Relaxed structures: Fm-3m Co2FeGa(100) on P4mm BaTiO3(100)

1 cell of Co2FeGa(100) on 1 of BaTiO3(100), with [01-1] along [010]; the film is strained by +1.0% and −0.5% in the plane and −0.3% along its normal. The learned potential PET-MAD placed the film on the substrate, for up to three pairs of terminations. DFT then relaxed up to 6 Å on each side of the interface, with the rest of the substrate held and the rest of the film rigid, and the same atoms of each slab alone.

The interface (5 Ba, 10 Co, 5 Fe, 5 Ga, 15 O and 5 Ti atoms), relaxed in r2SCAN+rVV10:
45
Lattice="3.9762 0 0 0 4.0379 0 0 0 46.08" pbc="T T F"
O 1.981 1.968 6.814
Ba 0.01 0.02 6.859
O 3.968 1.98 8.725
Ti 2.004 2.074 8.707
O 1.986 3.969 8.717
Ba 0.004 0.014 10.764
O 1.986 1.972 10.754
O 0 1.974 12.725
Ti 1.988 2.087 12.725
O 1.988 3.953 12.725
Ba 0 0.013 14.713
O 1.988 1.974 14.713
O 0 1.974 16.701
Ti 1.988 2.087 16.701
O 1.988 3.953 16.701
Ba 0 0.013 18.689
O 1.988 1.974 18.689
O 0.022 1.972 20.689
Ti 1.958 2.079 20.663
O 1.997 3.953 20.679
O 1.995 1.986 22.665
Ba 3.973 4.028 22.668
Ti 1.989 1.995 24.6
O 0.003 1.998 24.666
O 1.99 4.015 24.652
Ga 0.002 1.999 26.65
Fe 1.99 4.018 26.641
Co 1.99 1.999 27.928
Co 0.002 4.018 27.997
Ga 1.99 4.018 29.433
Fe 0.002 1.999 29.458
Co 1.99 1.999 30.823
Co 0.002 4.018 30.837
Ga 0.002 1.999 32.26
Fe 1.99 4.018 32.26
Co 1.99 1.999 33.669
Co 0.002 4.018 33.669
Fe 0.002 1.999 35.079
Ga 1.99 4.018 35.079
Co 1.99 1.999 36.488
Co 0.002 4.018 36.488
Ga 0.002 1.999 37.898
Fe 1.99 4.018 37.898
Co 1.99 1.999 39.307
Co 0.002 4.018 39.307

The strained slab of Fm-3m Co2FeGa(100) alone (10 Co, 5 Fe and 5 Ga atoms), relaxed in r2SCAN+rVV10:
20
Lattice="3.9762 0 0 0 4.0379 0 0 0 25.92" pbc="T T F"
Ga 0.006 2 6.583
Fe 1.993 4.017 6.686
Co 1.994 1.998 7.955
Co 0.005 4.018 7.952
Fe 0.006 1.999 9.449
Ga 1.993 4.017 9.441
Co 1.993 1.998 10.826
Co 0.005 4.018 10.828
Ga 0.005 1.999 12.255
Fe 1.993 4.018 12.255
Co 1.993 1.999 13.665
Co 0.005 4.018 13.665
Fe 0.005 1.999 15.074
Ga 1.993 4.018 15.074
Co 1.993 1.999 16.484
Co 0.005 4.018 16.484
Ga 0.005 1.999 17.893
Fe 1.993 4.018 17.893
Co 1.993 1.999 19.302
Co 0.005 4.018 19.302

The interface (5 Ba, 10 Co, 5 Fe, 5 Ga, 15 O and 5 Ti atoms), relaxed in r2SCAN+rVV10:
45
Lattice="3.9762 0 0 0 4.0379 0 0 0 46.08" pbc="T T F"
Ba 0.01 0.02 6.903
O 1.981 1.968 6.858
O 3.968 1.98 8.768
Ti 2.004 2.074 8.751
O 1.986 3.969 8.761
Ba 0.004 0.014 10.808
O 1.986 1.972 10.798
O 0 1.974 12.768
Ti 1.988 2.087 12.768
O 1.988 3.953 12.768
Ba 0 0.013 14.757
O 1.988 1.974 14.757
O 0 1.974 16.745
Ti 1.988 2.087 16.745
O 1.988 3.953 16.745
Ba 0 0.013 18.733
O 1.988 1.974 18.733
O 0.025 1.974 20.723
Ti 1.952 2.087 20.719
O 1.997 3.951 20.722
O 1.995 1.985 22.698
Ba 3.971 4.034 22.7
O 0.001 2 24.67
Ti 1.989 2.001 24.687
O 1.988 4.015 24.668
Co 0 2.001 26.54
Co 1.988 4.021 26.533
Fe 1.989 2.001 27.95
Ga 0 4.02 28.005
Co 0 2.002 29.356
Co 1.988 4.02 29.36
Ga 1.988 2.002 30.79
Fe 0 4.021 30.801
Co 0 2.002 32.202
Co 1.988 4.021 32.202
Fe 1.988 2.002 33.611
Ga 0 4.021 33.611
Co 0 2.002 35.021
Co 1.988 4.021 35.021
Ga 1.988 2.002 36.43
Fe 0 4.021 36.43
Co 0 2.002 37.84
Co 1.988 4.021 37.84
Fe 1.988 2.002 39.249
Ga 0 4.021 39.249

The strained slab of Fm-3m Co2FeGa(100) alone (10 Co, 5 Fe and 5 Ga atoms), relaxed in r2SCAN+rVV10:
20
Lattice="3.9762 0 0 0 4.0379 0 0 0 25.92" pbc="T T F"
Co 0 2.005 6.512
Co 1.988 4.024 6.509
Ga 0 4.024 7.976
Fe 1.988 2.005 8.062
Co 0 2.005 9.427
Co 1.988 4.024 9.429
Fe 0 4.024 10.846
Ga 1.988 2.005 10.862
Co 0 2.005 12.255
Co 1.988 4.024 12.255
Fe 1.988 2.005 13.665
Ga 0 4.024 13.665
Co 0 2.005 15.074
Co 1.988 4.024 15.074
Ga 1.988 2.005 16.484
Fe 0 4.024 16.484
Co 0 2.005 17.893
Co 1.988 4.024 17.893
Fe 1.988 2.005 19.302
Ga 0 4.024 19.302
